Relaxed point defects in AgGeCuZnTe4 (I-4)

Each is one defect in a periodic cell, named by the atoms that it adds and removes. Nearby atoms may have rearranged, and its site needn't be the most stable one. Unless it was free, the lattice is the bulk crystal's, which may come from another functional.

One Ag vacancy (Ag7Cu8Ge8Te32Zn8), relaxed in r2SCAN+rVV10:
63
Lattice="-12.3431 0 0 0 -12.3431 0 18.5146 18.5146 11.8862" pbc="T T T"
Ge -9.289 -9.284 0.026
Ag -6.172 -6.172 0
Ag 0 -6.172 0.002
Ge -3.054 -3.059 0.026
Te -1.466 -1.53 1.405
Te 1.466 1.53 1.405
Te -7.744 -7.815 1.568
Te -1.563 -7.824 1.565
Te -4.599 -4.528 1.568
Te 1.563 -4.519 1.565
Te -7.748 -1.634 1.566
Te -4.595 1.634 1.566
Cu -0.051 -3.024 2.908
Zn -3.032 -0.052 2.908
Zn 3.032 0.052 2.908
Cu 0.051 3.024 2.908
Zn -3.072 -6.171 2.969
Zn 3.072 -6.172 2.969
Cu -6.173 -3.077 2.971
Cu -6.17 3.077 2.971
Te 4.721 -4.653 4.375
Te -1.438 -4.626 4.36
Te -4.704 -1.515 4.365
Te 1.448 -1.518 4.358
Te -1.448 1.518 4.358
Te 4.704 1.515 4.365
Te 1.438 4.626 4.36
Te -4.721 4.653 4.375
Ag 3.077 -3.08 5.937
Ge 0 0 5.931
Ge 6.172 0 5.943
Ag -3.077 3.08 5.937
Ag 3.092 3.095 5.949
Ge 0 6.172 5.943
Ag 9.251 9.248 5.949
Ge 6.172 6.172 5.956
Te 1.519 1.451 7.511
Te 7.686 1.467 7.521
Te 4.653 4.723 7.528
Te 10.797 4.734 7.526
Te 1.546 7.609 7.526
Te 7.69 7.62 7.528
Te 4.657 10.876 7.521
Te 10.824 10.892 7.511
Zn 12.343 3.099 8.918
Zn 12.343 9.244 8.918
Cu 3.095 12.344 8.915
Cu 9.248 12.342 8.915
Zn 6.224 3.14 8.979
Cu 9.196 6.121 8.979
Cu 3.147 6.222 8.979
Zn 6.12 9.203 8.979
Te 13.995 4.609 10.321
Te 10.691 7.734 10.321
Te 7.806 10.767 10.32
Te 13.986 10.771 10.318
Te 4.537 13.919 10.32
Te 10.7 13.916 10.318
Te 7.701 4.705 10.481
Te 4.642 7.638 10.481
Ag 12.343 6.172 11.885
Ge 15.455 9.225 11.86
Ge 9.231 15.461 11.86
